Relaxed surfaces of Ba3ScSb3 (P21/c)

Miller indices refer to the conventional cell with roughly a = 9.8 Å, b = 8.7 Å, c = 13.8 Å, beta = 99.2°. A slab's termination, or an adsorbate's site, needn't be the most stable one. Unless it was free, the lattice is the bulk crystal's, which may come from another functional.

A (001) slab with OH added as an adsorbate (12 Ba, 1 H, 1 O, 12 Sb and 4 Sc atoms, net moment 1 μB), relaxed in r2SCAN+rVV10 with the first 20 atoms held:
30
Lattice="8.6276 0 0 0 9.7458 0 0 0 28.6013" pbc="T T F"
Ba 2.539 8.211 6.755
Sb 3.687 1.329 7.674
Sb 4.921 5.965 7.752
Ba 1.531 4.048 8.151
Ba 6.462 9.083 8.799
Sc 5.164 3.333 8.922
Sb 0.897 7.317 9.592
Sb 7.706 2.438 9.757
Sc 3.578 6.521 10.172
Ba 2.03 0.739 10.835
Sb 3.671 3.929 11.405
Ba 7.06 5.556 11.354
Sb 4.886 8.359 11.887
Ba 6.273 1.659 12.736
Ba 1.959 6.98 13.365
Sb 0.572 0.28 14.214
Ba 2.746 3.083 14.747
Sb 7.985 4.71 14.697
Ba 6.344 7.901 15.266
Sc 7.892 2.119 15.929
Sb 5.237 1.284 16.38
Sb 3.377 6.215 16.365
Sc 0.812 5.316 17.124
Ba 2.198 9.34 17.312
Ba 5.672 4.415 18.236
Sb 0.728 2.712 18.277
Sb 7.925 7.328 18.468
Ba 6.766 0.766 19.505
O 5.399 2.72 20.137
H 4.559 2.792 20.598

A (001) slab (12 Ba, 12 Sb and 4 Sc atoms), relaxed in r2SCAN+rVV10 with the first 20 atoms held:
28
Lattice="8.6276 0 0 0 9.7458 0 0 0 28.6013" pbc="T T F"
Ba 2.539 8.211 6.755
Sb 3.687 1.329 7.674
Sb 4.921 5.965 7.752
Ba 1.531 4.048 8.151
Ba 6.462 9.083 8.799
Sc 5.164 3.333 8.922
Sb 0.897 7.317 9.592
Sb 7.706 2.438 9.757
Sc 3.578 6.521 10.172
Ba 2.03 0.739 10.835
Sb 3.671 3.929 11.405
Ba 7.06 5.556 11.354
Sb 4.886 8.359 11.887
Ba 6.273 1.659 12.736
Ba 1.959 6.98 13.365
Sb 0.572 0.28 14.214
Ba 2.746 3.083 14.747
Sb 7.985 4.71 14.697
Ba 6.344 7.901 15.266
Sc 7.892 2.119 15.929
Sb 3.395 6.197 16.346
Sb 5.211 1.321 16.508
Sc 0.849 5.308 17.179
Ba 2.147 9.299 17.308
Ba 5.849 4.591 17.952
Sb 0.615 2.674 18.345
Sb 7.994 7.314 18.429
Ba 6.851 0.435 19.35
